Relaxed surfaces of Ca2MgCu2 (C2/c)

Miller indices refer to the conventional cell with roughly a = 10.3 Å, b = 5.8 Å, c = 8.0 Å, beta = 103.9°. A slab's termination, or an adsorbate's site, needn't be the most stable one. Unless it was free, the lattice is the bulk crystal's, which may come from another functional.

A (101) slab (16 Ca, 16 Cu and 8 Mg atoms), relaxed in RPBE:
40
Lattice="5.9373 0 0 0 14.6969 0 0 0 24.6145" pbc="T T F"
Cu 0.855 2.696 7.775
Cu 2.114 10.044 7.775
Ca 5.133 5.265 7.931
Ca 3.773 12.614 7.931
Mg 2.175 7.296 8.064
Mg 0.793 14.644 8.064
Ca 3.775 1.81 8.379
Ca 5.131 9.158 8.379
Cu 2.148 4.623 8.72
Cu 0.82 11.971 8.72
Cu 3.833 6.975 10.223
Cu 5.073 14.323 10.223
Ca 0.816 2.437 10.65
Ca 2.152 9.785 10.65
Mg 3.693 4.275 10.955
Mg 5.213 11.623 10.955
Ca 0.807 6.26 11.173
Ca 2.162 13.608 11.173
Cu 3.886 1.517 11.41
Cu 5.02 8.865 11.41
Cu 2.051 4.273 13.204
Cu 0.918 11.621 13.204
Ca 3.776 6.878 13.441
Ca 5.13 14.226 13.441
Mg 2.244 1.515 13.659
Mg 0.724 8.863 13.659
Ca 5.121 3.353 13.965
Ca 3.785 10.701 13.965
Cu 0.864 6.163 14.392
Cu 2.104 13.512 14.392
Cu 3.789 1.167 15.895
Cu 5.117 8.515 15.895
Ca 2.162 3.979 16.235
Ca 0.806 11.328 16.235
Mg 5.144 5.842 16.55
Mg 3.762 13.19 16.55
Ca 0.804 0.524 16.684
Ca 2.164 7.873 16.684
Cu 5.083 3.093 16.839
Cu 3.823 10.442 16.839

A (101) slab with H added as an adsorbate (32 Ca, 32 Cu, 1 H and 16 Mg atoms), relaxed in RPBE with the first 40 atoms held:
81
Lattice="11.8746 0 0 0 14.6969 0 0 0 24.6145" pbc="T T F"
Cu 0.855 2.696 6.525
Cu 6.792 2.696 6.525
Cu 2.114 10.044 6.525
Cu 8.051 10.044 6.525
Ca 5.133 5.265 6.681
Ca 11.07 5.265 6.681
Ca 3.773 12.614 6.681
Ca 9.71 12.614 6.681
Mg 2.175 7.296 6.814
Mg 8.113 7.296 6.814
Mg 0.793 14.644 6.814
Mg 6.731 14.644 6.814
Ca 3.775 1.81 7.129
Ca 9.712 1.81 7.129
Ca 5.131 9.158 7.129
Ca 11.068 9.158 7.129
Cu 2.148 4.623 7.47
Cu 8.085 4.623 7.47
Cu 0.82 11.971 7.47
Cu 6.758 11.971 7.47
Cu 3.833 6.975 8.973
Cu 9.77 6.975 8.973
Cu 5.073 14.323 8.973
Cu 11.01 14.323 8.973
Ca 0.816 2.437 9.4
Ca 6.754 2.437 9.4
Ca 2.152 9.785 9.4
Ca 8.09 9.785 9.4
Mg 3.693 4.275 9.705
Mg 9.63 4.275 9.705
Mg 5.213 11.623 9.705
Mg 11.15 11.623 9.705
Ca 0.807 6.26 9.923
Ca 6.744 6.26 9.923
Ca 2.162 13.608 9.923
Ca 8.099 13.608 9.923
Cu 3.886 1.517 10.16
Cu 9.824 1.517 10.16
Cu 5.02 8.865 10.16
Cu 10.957 8.865 10.16
Cu 2.053 4.278 11.967
Cu 7.981 4.281 11.962
Cu 0.908 11.61 11.983
Cu 6.853 11.625 11.959
Ca 3.762 6.902 12.209
Ca 9.708 6.874 12.188
Ca 5.132 14.248 12.178
Ca 11.058 14.222 12.195
Mg 2.244 1.509 12.419
Mg 8.181 1.522 12.41
Mg 0.721 8.865 12.422
Mg 6.669 8.866 12.4
Ca 5.117 3.372 12.722
Ca 11.061 3.351 12.722
Ca 3.795 10.725 12.708
Ca 9.705 10.71 12.73
Cu 6.782 6.175 13.139
Cu 0.857 6.17 13.157
Cu 2.084 13.499 13.151
Cu 8.021 13.51 13.155
Cu 10.995 8.503 14.625
Cu 5.087 8.569 14.63
Cu 3.8 1.184 14.658
Cu 9.723 1.172 14.653
Ca 2.156 3.99 14.999
Ca 8.088 3.99 14.982
Ca 6.676 11.311 14.998
Ca 0.8 11.286 15.065
Mg 11.066 5.839 15.301
Mg 5.114 5.88 15.302
Mg 3.775 13.2 15.278
Mg 9.68 13.184 15.306
Ca 0.806 0.522 15.427
Ca 6.742 0.539 15.433
Ca 8.07 7.874 15.429
Ca 2.124 7.915 15.499
Cu 5.083 3.119 15.602
Cu 11.012 3.095 15.601
Cu 9.722 10.439 15.598
Cu 3.698 10.451 15.651
H 2.251 10.027 16.408

A (101) slab with H added as an adsorbate (32 Ca, 32 Cu, 1 H and 16 Mg atoms), relaxed in RPBE with the first 40 atoms held:
81
Lattice="11.8746 0 0 0 14.6969 0 0 0 24.6145" pbc="T T F"
Cu 0.855 2.696 6.525
Cu 6.792 2.696 6.525
Cu 2.114 10.044 6.525
Cu 8.051 10.044 6.525
Ca 5.133 5.265 6.681
Ca 11.07 5.265 6.681
Ca 3.773 12.614 6.681
Ca 9.71 12.614 6.681
Mg 2.175 7.296 6.814
Mg 8.113 7.296 6.814
Mg 0.793 14.644 6.814
Mg 6.731 14.644 6.814
Ca 3.775 1.81 7.129
Ca 9.712 1.81 7.129
Ca 5.131 9.158 7.129
Ca 11.068 9.158 7.129
Cu 2.148 4.623 7.47
Cu 8.085 4.623 7.47
Cu 0.82 11.971 7.47
Cu 6.758 11.971 7.47
Cu 3.833 6.975 8.973
Cu 9.77 6.975 8.973
Cu 5.073 14.323 8.973
Cu 11.01 14.323 8.973
Ca 0.816 2.437 9.4
Ca 6.754 2.437 9.4
Ca 2.152 9.785 9.4
Ca 8.09 9.785 9.4
Mg 3.693 4.275 9.705
Mg 9.63 4.275 9.705
Mg 5.213 11.623 9.705
Mg 11.15 11.623 9.705
Ca 0.807 6.26 9.923
Ca 6.744 6.26 9.923
Ca 2.162 13.608 9.923
Ca 8.099 13.608 9.923
Cu 3.886 1.517 10.16
Cu 9.824 1.517 10.16
Cu 5.02 8.865 10.16
Cu 10.957 8.865 10.16
Cu 2.066 4.252 11.95
Cu 7.992 4.304 11.975
Cu 0.901 11.606 11.992
Cu 6.854 11.625 11.952
Ca 3.774 6.882 12.192
Ca 9.737 6.916 12.231
Ca 5.123 14.229 12.189
Ca 11.069 14.229 12.191
Mg 2.243 1.505 12.412
Mg 8.184 1.53 12.407
Mg 0.703 8.846 12.431
Mg 6.666 8.876 12.389
Ca 5.126 3.355 12.719
Ca 11.064 3.355 12.714
Ca 3.776 10.703 12.715
Ca 9.72 10.702 12.714
Cu 0.894 6.144 13.124
Cu 8.039 13.523 13.123
Cu 6.791 6.195 13.156
Cu 2.093 13.501 13.161
Cu 3.79 1.155 14.646
Cu 9.733 1.193 14.641
Cu 5.138 8.486 14.614
Cu 11.116 8.611 14.834
Ca 2.164 3.975 14.978
Ca 8.102 3.988 14.989
Ca 6.748 11.348 14.968
Ca 0.8 11.257 15.059
Mg 11.072 5.855 15.241
Mg 5.145 5.834 15.313
Mg 3.758 13.182 15.307
Mg 9.704 13.232 15.288
Ca 0.806 0.521 15.43
Ca 6.748 0.535 15.417
Ca 8.105 7.892 15.416
Ca 2.191 7.894 15.453
Cu 5.074 3.088 15.597
Cu 11.028 3.111 15.594
Cu 3.906 10.442 15.583
Cu 9.649 10.517 15.6
H 0.359 9.134 16.001

A (101) slab with H added as an adsorbate (32 Ca, 32 Cu, 1 H and 16 Mg atoms), relaxed in RPBE with the first 40 atoms held:
81
Lattice="11.8746 0 0 0 14.6969 0 0 0 24.6145" pbc="T T F"
Cu 0.855 2.696 6.525
Cu 6.792 2.696 6.525
Cu 2.114 10.044 6.525
Cu 8.051 10.044 6.525
Ca 5.133 5.265 6.681
Ca 11.07 5.265 6.681
Ca 3.773 12.614 6.681
Ca 9.71 12.614 6.681
Mg 2.175 7.296 6.814
Mg 8.113 7.296 6.814
Mg 0.793 14.644 6.814
Mg 6.731 14.644 6.814
Ca 3.775 1.81 7.129
Ca 9.712 1.81 7.129
Ca 5.131 9.158 7.129
Ca 11.068 9.158 7.129
Cu 2.148 4.623 7.47
Cu 8.085 4.623 7.47
Cu 0.82 11.971 7.47
Cu 6.758 11.971 7.47
Cu 3.833 6.975 8.973
Cu 9.77 6.975 8.973
Cu 5.073 14.323 8.973
Cu 11.01 14.323 8.973
Ca 0.816 2.437 9.4
Ca 6.754 2.437 9.4
Ca 2.152 9.785 9.4
Ca 8.09 9.785 9.4
Mg 3.693 4.275 9.705
Mg 9.63 4.275 9.705
Mg 5.213 11.623 9.705
Mg 11.15 11.623 9.705
Ca 0.807 6.26 9.923
Ca 6.744 6.26 9.923
Ca 2.162 13.608 9.923
Ca 8.099 13.608 9.923
Cu 3.886 1.517 10.16
Cu 9.824 1.517 10.16
Cu 5.02 8.865 10.16
Cu 10.957 8.865 10.16
Cu 7.97 4.268 11.942
Cu 2.035 4.281 11.972
Cu 0.928 11.619 11.952
Cu 6.866 11.63 11.964
Ca 3.773 6.88 12.194
Ca 9.732 6.862 12.223
Ca 5.129 14.227 12.192
Ca 11.074 14.227 12.195
Mg 2.244 1.524 12.418
Mg 8.179 1.506 12.421
Mg 0.729 8.864 12.413
Mg 6.672 8.868 12.408
Ca 11.044 3.345 12.68
Ca 5.118 3.357 12.725
Ca 3.795 10.701 12.718
Ca 9.729 10.694 12.719
Cu 6.795 6.171 13.137
Cu 2.114 13.512 13.14
Cu 8.055 13.524 13.142
Cu 0.861 6.178 13.158
Cu 5.136 8.522 14.65
Cu 3.803 1.173 14.652
Cu 9.791 1.272 14.687
Cu 11.076 8.507 14.668
Ca 2.156 3.995 15.019
Ca 8.104 3.982 14.967
Ca 0.816 11.332 14.983
Ca 6.764 11.331 14.99
Mg 5.152 5.847 15.301
Mg 3.779 13.193 15.301
Mg 9.717 13.229 15.286
Ca 0.838 0.516 15.447
Ca 6.766 0.535 15.43
Mg 11.115 5.837 15.351
Ca 2.189 7.895 15.434
Ca 8.123 7.866 15.44
Cu 5.088 3.1 15.601
Cu 11.119 3.121 15.643
Cu 3.848 10.453 15.599
Cu 9.78 10.453 15.593
H 0.208 4.213 16.409

A (101) slab with S added as an adsorbate (32 Ca, 32 Cu, 16 Mg and 1 S atoms), relaxed in RPBE with the first 40 atoms held:
81
Lattice="11.8746 0 0 0 14.6969 0 0 0 24.6145" pbc="T T F"
Cu 0.855 2.696 6.525
Cu 6.792 2.696 6.525
Cu 2.114 10.044 6.525
Cu 8.051 10.044 6.525
Ca 5.133 5.265 6.681
Ca 11.07 5.265 6.681
Ca 3.773 12.614 6.681
Ca 9.71 12.614 6.681
Mg 2.175 7.296 6.814
Mg 8.113 7.296 6.814
Mg 0.793 14.644 6.814
Mg 6.731 14.644 6.814
Ca 3.775 1.81 7.129
Ca 9.712 1.81 7.129
Ca 5.131 9.158 7.129
Ca 11.068 9.158 7.129
Cu 2.148 4.623 7.47
Cu 8.085 4.623 7.47
Cu 0.82 11.971 7.47
Cu 6.758 11.971 7.47
Cu 3.833 6.975 8.973
Cu 9.77 6.975 8.973
Cu 5.073 14.323 8.973
Cu 11.01 14.323 8.973
Ca 0.816 2.437 9.4
Ca 6.754 2.437 9.4
Ca 2.152 9.785 9.4
Ca 8.09 9.785 9.4
Mg 3.693 4.275 9.705
Mg 9.63 4.275 9.705
Mg 5.213 11.623 9.705
Mg 11.15 11.623 9.705
Ca 0.807 6.26 9.923
Ca 6.744 6.26 9.923
Ca 2.162 13.608 9.923
Ca 8.099 13.608 9.923
Cu 3.886 1.517 10.16
Cu 9.824 1.517 10.16
Cu 5.02 8.865 10.16
Cu 10.957 8.865 10.16
Cu 8.004 4.238 11.937
Cu 6.891 11.62 11.931
Cu 2.024 4.308 11.977
Cu 0.923 11.609 11.965
Ca 3.78 6.894 12.203
Ca 5.138 14.236 12.185
Ca 11.068 14.206 12.186
Ca 9.707 6.868 12.258
Mg 2.231 1.524 12.392
Mg 8.177 1.493 12.407
Mg 0.76 8.848 12.444
Mg 6.665 8.843 12.417
Ca 11.063 3.34 12.715
Ca 5.117 3.364 12.721
Ca 3.8 10.712 12.667
Ca 9.741 10.663 12.712
Cu 6.806 6.107 13.128
Cu 2.114 13.517 13.135
Cu 8.066 13.504 13.144
Cu 0.877 6.21 13.257
Cu 3.757 1.111 14.6
Cu 9.726 1.103 14.636
Cu 5.119 8.641 14.586
Cu 11.111 8.427 14.677
Ca 2.147 3.922 14.977
Ca 8.128 3.905 14.961
Ca 0.817 11.255 14.984
Ca 6.745 11.317 14.951
Mg 5.19 5.678 15.301
Mg 9.709 13.11 15.3
Mg 3.757 13.206 15.303
Ca 0.798 0.481 15.431
Ca 6.756 0.474 15.44
Mg 11.095 5.804 15.389
Cu 3.768 10.549 15.54
Cu 5.064 2.987 15.568
Cu 11.011 3.037 15.591
Ca 7.898 7.795 15.632
Cu 9.745 10.333 15.565
Ca 2.441 7.829 15.705
S 5.236 7.672 16.734

A (101) slab with S added as an adsorbate (32 Ca, 32 Cu, 16 Mg and 1 S atoms), relaxed in RPBE with the first 40 atoms held:
81
Lattice="11.8746 0 0 0 14.6969 0 0 0 24.6145" pbc="T T F"
Cu 0.855 2.696 6.525
Cu 6.792 2.696 6.525
Cu 2.114 10.044 6.525
Cu 8.051 10.044 6.525
Ca 5.133 5.265 6.681
Ca 11.07 5.265 6.681
Ca 3.773 12.614 6.681
Ca 9.71 12.614 6.681
Mg 2.175 7.296 6.814
Mg 8.113 7.296 6.814
Mg 0.793 14.644 6.814
Mg 6.731 14.644 6.814
Ca 3.775 1.81 7.129
Ca 9.712 1.81 7.129
Ca 5.131 9.158 7.129
Ca 11.068 9.158 7.129
Cu 2.148 4.623 7.47
Cu 8.085 4.623 7.47
Cu 0.82 11.971 7.47
Cu 6.758 11.971 7.47
Cu 3.833 6.975 8.973
Cu 9.77 6.975 8.973
Cu 5.073 14.323 8.973
Cu 11.01 14.323 8.973
Ca 0.816 2.437 9.4
Ca 6.754 2.437 9.4
Ca 2.152 9.785 9.4
Ca 8.09 9.785 9.4
Mg 3.693 4.275 9.705
Mg 9.63 4.275 9.705
Mg 5.213 11.623 9.705
Mg 11.15 11.623 9.705
Ca 0.807 6.26 9.923
Ca 6.744 6.26 9.923
Ca 2.162 13.608 9.923
Ca 8.099 13.608 9.923
Cu 3.886 1.517 10.16
Cu 9.824 1.517 10.16
Cu 5.02 8.865 10.16
Cu 10.957 8.865 10.16
Cu 2.008 4.278 11.972
Cu 7.944 4.277 11.956
Cu 0.924 11.658 12.025
Cu 6.918 11.69 12.006
Ca 3.761 6.869 12.178
Ca 9.696 6.865 12.182
Ca 5.15 14.213 12.187
Ca 11.076 14.223 12.182
Mg 2.206 1.506 12.406
Mg 8.118 1.519 12.358
Mg 0.738 8.884 12.411
Mg 6.682 8.889 12.389
Ca 5.072 3.335 12.7
Ca 11.011 3.323 12.684
Ca 3.791 10.699 12.718
Ca 9.747 10.701 12.722
Cu 0.81 6.184 13.173
Cu 6.739 6.177 13.156
Cu 2.183 13.539 13.155
Cu 8.203 13.577 13.319
Cu 9.587 1.016 14.534
Cu 3.739 1.043 14.6
Cu 5.148 8.397 14.591
Cu 11.081 8.38 14.605
Ca 2.094 3.911 14.971
Ca 8.026 3.914 14.961
Ca 6.796 11.277 14.987
Ca 0.839 11.308 15.17
Mg 5.085 5.744 15.305
Mg 11.022 5.727 15.303
Mg 3.845 13.081 15.276
Ca 2.17 7.807 15.432
Ca 8.06 7.786 15.438
Ca 6.693 0.471 15.468
Cu 10.893 2.957 15.51
Ca 0.786 0.42 15.61
Cu 4.986 2.996 15.563
Cu 9.71 10.24 15.557
Cu 3.908 10.333 15.561
Mg 9.749 13.078 15.593
S 11.759 13.046 16.977

A (101) slab (32 Ca, 32 Cu and 16 Mg atoms), relaxed in RPBE with the first 40 atoms held:
80
Lattice="11.8746 0 0 0 14.6969 0 0 0 24.6145" pbc="T T F"
Cu 0.855 2.696 6.525
Cu 6.792 2.696 6.525
Cu 2.114 10.044 6.525
Cu 8.051 10.044 6.525
Ca 5.133 5.265 6.681
Ca 11.07 5.265 6.681
Ca 3.773 12.614 6.681
Ca 9.71 12.614 6.681
Mg 2.175 7.296 6.814
Mg 8.113 7.296 6.814
Mg 0.793 14.644 6.814
Mg 6.731 14.644 6.814
Ca 3.775 1.81 7.129
Ca 9.712 1.81 7.129
Ca 5.131 9.158 7.129
Ca 11.068 9.158 7.129
Cu 2.148 4.623 7.47
Cu 8.085 4.623 7.47
Cu 0.82 11.971 7.47
Cu 6.758 11.971 7.47
Cu 3.833 6.975 8.973
Cu 9.77 6.975 8.973
Cu 5.073 14.323 8.973
Cu 11.01 14.323 8.973
Ca 0.816 2.437 9.4
Ca 6.754 2.437 9.4
Ca 2.152 9.785 9.4
Ca 8.09 9.785 9.4
Mg 3.693 4.275 9.705
Mg 9.63 4.275 9.705
Mg 5.213 11.623 9.705
Mg 11.15 11.623 9.705
Ca 0.807 6.26 9.923
Ca 6.744 6.26 9.923
Ca 2.162 13.608 9.923
Ca 8.099 13.608 9.923
Cu 3.886 1.517 10.16
Cu 9.824 1.517 10.16
Cu 5.02 8.865 10.16
Cu 10.957 8.865 10.16
Cu 2.048 4.276 11.961
Cu 7.985 4.273 11.96
Cu 0.918 11.623 11.962
Cu 6.863 11.628 11.963
Ca 3.774 6.88 12.194
Ca 9.711 6.879 12.193
Ca 5.133 14.227 12.195
Ca 11.07 14.227 12.19
Mg 2.243 1.514 12.412
Mg 8.179 1.514 12.41
Mg 0.723 8.863 12.412
Mg 6.659 8.864 12.412
Ca 5.121 3.356 12.719
Ca 11.059 3.353 12.719
Ca 3.781 10.703 12.721
Ca 9.72 10.704 12.723
Cu 0.859 6.165 13.15
Cu 6.797 6.163 13.143
Cu 2.107 13.513 13.15
Cu 8.05 13.52 13.154
Cu 9.723 1.16 14.647
Cu 3.791 1.169 14.652
Cu 5.109 8.521 14.654
Cu 11.048 8.515 14.651
Ca 2.162 3.978 14.984
Ca 8.095 3.977 14.98
Ca 0.804 11.331 14.99
Ca 6.738 11.331 14.986
Mg 5.141 5.845 15.304
Mg 11.078 5.84 15.308
Mg 3.762 13.194 15.311
Mg 9.694 13.189 15.316
Ca 0.805 0.522 15.442
Ca 2.157 7.876 15.444
Ca 8.096 7.873 15.439
Ca 6.741 0.527 15.452
Cu 5.081 3.096 15.596
Cu 11.009 3.088 15.593
Cu 3.819 10.446 15.599
Cu 9.761 10.443 15.601

A (11-1) slab with H added as an adsorbate (8 Ca, 8 Cu, 1 H and 4 Mg atoms), relaxed in RPBE with the first 10 atoms held:
21
Lattice="6.0488 0 0 1.4973 8.9337 0 0 0 22.9873" pbc="T T F"
Mg 3.759 5.768 6.395
Ca 3.642 2.31 6.456
Cu 3.858 8.399 7.124
Ca 6.791 7.271 7.246
Cu 5.563 4.427 7.916
Cu 2.005 4.446 7.996
Ca 0.702 1.617 8.644
Cu 3.732 0.508 8.883
Ca 3.834 6.696 9.631
Mg 3.83 3.178 9.698
Mg 6.881 8.22 10.818
Ca 0.788 4.676 10.86
Cu 5.435 1.958 11.563
Ca 2.476 0.86 11.906
Cu 2.67 6.923 12.465
Cu 5.141 6.975 12.558
Ca 3.943 4.128 13.203
Cu 0.85 2.91 13.398
Ca 5.766 0.167 14.028
H 1.644 1.573 14.05
Mg 6.952 5.589 14.026

A (11-1) slab with H added as an adsorbate (8 Ca, 8 Cu, 1 H and 4 Mg atoms), relaxed in RPBE with the first 10 atoms held:
21
Lattice="6.0488 0 0 1.4973 8.9337 0 0 0 22.9873" pbc="T T F"
Mg 3.759 5.768 6.395
Ca 3.642 2.31 6.456
Cu 3.858 8.399 7.124
Ca 6.791 7.271 7.246
Cu 5.563 4.427 7.916
Cu 2.005 4.446 7.996
Ca 0.702 1.617 8.644
Cu 3.732 0.508 8.883
Ca 3.834 6.696 9.631
Mg 3.83 3.178 9.698
Ca 0.799 4.725 10.84
Mg 6.859 8.201 10.796
Cu 5.55 1.962 11.472
Ca 2.45 0.859 11.946
Cu 5.081 6.91 12.516
Cu 2.612 6.956 12.497
Cu 0.737 3.079 13.304
Ca 3.852 3.967 13.288
H 3.548 1.681 13.85
Ca 5.326 0.282 13.982
Mg 6.895 5.694 14.085

A (11-1) slab with H added as an adsorbate (8 Ca, 8 Cu, 1 H and 4 Mg atoms), relaxed in RPBE with the first 10 atoms held:
21
Lattice="6.0488 0 0 1.4973 8.9337 0 0 0 22.9873" pbc="T T F"
Mg 3.759 5.768 6.395
Ca 3.642 2.31 6.456
Cu 3.858 8.399 7.124
Ca 6.791 7.271 7.246
Cu 5.563 4.427 7.916
Cu 2.005 4.446 7.996
Ca 0.702 1.617 8.644
Cu 3.732 0.508 8.883
Ca 3.834 6.696 9.631
Mg 3.83 3.178 9.698
Ca 0.799 4.688 10.842
Mg 6.86 8.205 10.779
Cu 5.368 1.958 11.698
Ca 2.433 0.849 11.843
Cu 5.115 6.938 12.543
Cu 2.631 6.963 12.475
H 4.216 1.772 13.029
Ca 3.887 4.125 13.234
Cu 0.84 3.046 13.362
Ca 5.527 0.15 14.005
Mg 6.934 5.662 14.085

A (11-1) slab with S added as an adsorbate (8 Ca, 8 Cu, 4 Mg and 1 S atoms), relaxed in RPBE with the first 10 atoms held:
21
Lattice="6.0488 0 0 1.4973 8.9337 0 0 0 22.9873" pbc="T T F"
Mg 3.759 5.768 6.395
Ca 3.642 2.31 6.456
Cu 3.858 8.399 7.124
Ca 6.791 7.271 7.246
Cu 5.563 4.427 7.916
Cu 2.005 4.446 7.996
Ca 0.702 1.617 8.644
Cu 3.732 0.508 8.883
Ca 3.834 6.696 9.631
Mg 3.83 3.178 9.698
Ca 0.796 4.719 10.876
Mg 6.858 8.277 10.862
Cu 5.568 2.037 11.579
Ca 2.396 0.832 11.909
Cu 2.616 6.919 12.437
Cu 5.089 6.936 12.487
Ca 3.963 4.075 13.328
Cu 0.917 3.024 13.478
Mg 6.912 5.75 14.066
Ca 5.222 0.469 14.168
S 2.773 1.822 14.449

A (11-1) slab with S added as an adsorbate (8 Ca, 8 Cu, 4 Mg and 1 S atoms), relaxed in RPBE with the first 10 atoms held:
21
Lattice="6.0488 0 0 1.4973 8.9337 0 0 0 22.9873" pbc="T T F"
Mg 3.759 5.768 6.395
Ca 3.642 2.31 6.456
Cu 3.858 8.399 7.124
Ca 6.791 7.271 7.246
Cu 5.563 4.427 7.916
Cu 2.005 4.446 7.996
Ca 0.702 1.617 8.644
Cu 3.732 0.508 8.883
Ca 3.834 6.696 9.631
Mg 3.83 3.178 9.698
Mg 6.848 8.197 10.814
Ca 6.808 4.752 10.862
Cu 5.49 1.95 11.519
Ca 2.473 0.864 11.856
Cu 2.557 6.812 12.391
Cu 5.012 7.053 12.805
Ca 3.867 4.089 13.217
Cu 0.73 3.038 13.281
Ca 5.766 0.146 14.149
Mg 6.891 5.575 14.056
S 4.486 8.867 14.338

A (11-1) slab (8 Ca, 8 Cu and 4 Mg atoms), relaxed in RPBE with the first 10 atoms held:
20
Lattice="6.0488 0 0 1.4973 8.9337 0 0 0 22.9873" pbc="T T F"
Mg 3.759 5.768 6.395
Ca 3.642 2.31 6.456
Cu 3.858 8.399 7.124
Ca 6.791 7.271 7.246
Cu 5.563 4.427 7.916
Cu 2.005 4.446 7.996
Ca 0.702 1.617 8.644
Cu 3.732 0.508 8.883
Ca 3.834 6.696 9.631
Mg 3.83 3.178 9.698
Mg 6.856 8.225 10.796
Ca 0.8 4.702 10.862
Cu 5.451 1.966 11.608
Ca 2.436 0.857 11.841
Cu 2.631 6.964 12.495
Cu 5.115 6.982 12.578
Ca 3.885 4.14 13.247
Cu 0.769 3.012 13.366
Ca 5.541 0.162 14.028
Mg 6.92 5.643 14.098

A (11-1) slab (12 Ca, 12 Cu and 6 Mg atoms), relaxed in r2SCAN:
30
Lattice="5.9251 0 0 1.4613 8.7461 0 0 0 27.2561" pbc="T T F"
Mg 3.687 5.655 7.617
Ca 3.544 2.266 7.659
Ca 6.667 7.131 8.448
Cu 3.802 8.223 8.412
Cu 5.466 4.349 9.11
Cu 1.945 4.367 9.189
Ca 0.681 1.6 9.851
Cu 3.668 0.514 10.079
Mg 3.749 3.114 10.834
Ca 3.753 6.533 10.782
Ca 6.685 4.635 12.003
Mg 6.709 8.058 11.967
Cu 5.391 1.941 12.714
Ca 2.383 0.789 12.997
Cu 2.59 6.792 13.601
Cu 5.017 6.771 13.655
Ca 3.763 4.028 14.259
Cu 0.755 2.876 14.542
Ca 5.386 0.182 15.253
Mg 6.823 5.505 15.289
Mg 2.398 1.703 16.422
Ca 3.855 7.03 16.474
Cu 2.478 4.303 17.177
Ca 5.466 3.217 17.405
Cu 4.201 0.45 18.067
Cu 0.68 0.468 18.146
Cu 3.806 5.34 18.844
Ca 6.866 6.432 18.808
Ca 2.602 2.551 19.597
Mg 3.921 7.908 19.639

A (110) slab (24 Ca, 24 Cu and 12 Mg atoms), relaxed in r2SCAN:
60
Lattice="5.9251 0 0 2.7013 15.4953 0 0 0 30.185" pbc="T T F"
Ca 5.169 10.925 7.72
Ca 8.148 13.529 7.738
Ca 3.666 1.669 8.991
Ca 2.203 9.234 9.023
Cu 0.844 0.325 9.18
Cu 5.378 8.215 9.197
Mg 6.58 5.866 9.398
Mg 5.138 13.822 9.367
Cu 6.883 11.908 9.944
Cu 3.337 11.905 9.956
Cu 2.467 4.193 10.319
Cu 4.799 4.162 10.351
Mg 0.679 2.355 10.696
Mg 5.072 10.087 10.844
Ca 3.647 6.764 11.14
Ca 7.942 14.545 11.172
Cu 2.268 0.221 11.343
Cu 6.64 7.878 11.337
Ca 2.055 10.538 12.512
Ca 3.616 2.758 12.64
Ca 5.007 12.847 12.606
Ca 6.602 5.052 12.701
Cu 1.954 7.64 13.459
Cu 6.231 15.395 13.488
Ca 0.698 0.975 14.023
Ca 5.043 8.694 13.976
Mg 3.601 5.643 14.535
Mg 7.937 13.403 14.475
Cu 3.845 11.35 14.996
Cu 6.273 11.303 15.024
Cu 1.929 3.552 15.189
Cu 5.427 3.599 15.161
Mg 3.763 1.499 15.71
Mg 2.174 9.259 15.65
Ca 6.657 6.208 16.209
Ca 5.077 13.927 16.162
Cu 3.821 7.262 16.726
Cu 8.17 15.002 16.697
Ca 5.098 9.85 17.484
Ca 2.158 12.144 17.545
Ca 0.768 2.055 17.579
Ca 3.719 4.364 17.673
Cu 5.06 7.024 18.848
Cu 3.507 14.681 18.842
Ca 3.757 0.356 19.013
Ca 2.128 8.138 19.045
Mg 6.628 4.815 19.341
Mg 5.095 12.547 19.489
Cu 6.901 10.74 19.834
Cu 3.308 10.709 19.866
Cu 2.438 2.997 20.229
Cu 4.817 2.993 20.241
Mg 0.636 1.079 20.818
Mg 5.12 9.036 20.787
Cu 6.322 6.687 20.988
Cu 4.93 14.577 21.005
Ca 3.572 5.667 21.162
Ca 8.033 13.233 21.194
Ca 3.552 1.373 22.447
Ca 6.531 3.977 22.465

A (101) slab (16 Ca, 16 Cu and 8 Mg atoms), relaxed in r2SCAN:
40
Lattice="5.8134 0 0 0 14.4035 0 0 0 24.3911" pbc="T T F"
Cu 4.851 5.643 7.844
Cu 3.869 12.845 7.844
Ca 2.128 0.852 7.873
Ca 0.779 8.054 7.873
Mg 4.99 2.914 7.978
Mg 3.73 10.116 7.978
Ca 2.052 4.677 8.343
Ca 0.855 11.879 8.343
Cu 5.08 0.345 8.767
Cu 3.641 7.546 8.767
Cu 0.747 2.393 10.084
Cu 2.16 9.595 10.084
Ca 4.989 5.233 10.582
Ca 3.731 12.434 10.582
Mg 2.227 6.978 10.934
Mg 0.68 14.179 10.934
Ca 3.651 1.776 11.087
Ca 5.069 8.978 11.087
Cu 1.918 4.235 11.251
Cu 0.988 11.437 11.251
Cu 3.895 7.113 13.14
Cu 4.825 14.315 13.14
Ca 0.744 2.371 13.304
Ca 2.162 9.572 13.304
Mg 3.587 4.371 13.457
Mg 5.134 11.572 13.457
Ca 0.825 6.116 13.809
Ca 2.082 13.317 13.809
Cu 3.654 1.753 14.307
Cu 5.066 8.955 14.307
Cu 2.173 3.802 15.624
Cu 0.734 11.003 15.624
Ca 3.762 6.671 16.048
Ca 4.958 13.872 16.048
Mg 2.083 1.232 16.413
Mg 0.823 8.434 16.413
Ca 5.034 3.294 16.518
Cu 0.963 5.705 16.548
Ca 3.686 10.496 16.518
Cu 1.944 12.907 16.548
